KCuCl2 (P-3m1)

This crystal was built from KAgCl2 (P-3m1; itself a randomly generated crystal) by replacing Ag by Cu.

Method
PBE: plane-wave DFT (VASP), gave the structure
HSEsol: hybrid DFT (VASP), at the PBE geometry
PET-OMAD-S: machine-learned potential, relaxed for itself
r2SCAN: meta-GGA DFT (VASP), at the PBE geometry

Computing times, on virtual CPUs of a shared server
Method | k-points | One run
PBE (VASP) | 8×8×4 | 54 s on 1 CPU
r2SCAN (VASP) | 8×8×4 | 8.7 min on 1 CPU
HSEsol (VASP) | 4×4×2 | 3.8 min on 1 CPU
PET-OMAD-S | n/a | under 1 s on 1 CPU
One run is the wall time to compute the 4-atom cell from scratch, at fixed geometry with those k-points, plus any analysis of its bands, orbitals and charges, which differs between methods.

A machine-learned potential finds that this structure, once disturbed, distorts and gains at least 203 meV per atom.

Structure
Trigonal, P-3m1 (No. 164), with a = 3.948 Å, c = 6.881 Å
Cl 2d (2/3, 1/3, 0.306)
K 1a (0, 0, 0)
Cu 1b (0, 0, 1/2)

Properties
Band gap (eV): PBE gives 1.37, HSEsol gives 3.20, r2SCAN gives 1.80
Formation energy (eV/atom): PBE gives −1.017, PET-OMAD-S gives −1.032
Volume per atom (Å³): PBE gives 23.23, PET-OMAD-S gives 21.38
Harmonic-mean electron mass (m_e): PBE gives 0.373
Highest TO phonon at Γ (cm⁻¹): PBE gives 195, PET-OMAD-S gives 213

In PBE the gap is nearly direct; the valence edge is mainly Cu d; the conduction edge is mainly Cu s and Cl s.

Stability
At 0 K, PBE finds it unstable, with imaginary vibration at the zone centre (down to 54i cm⁻¹).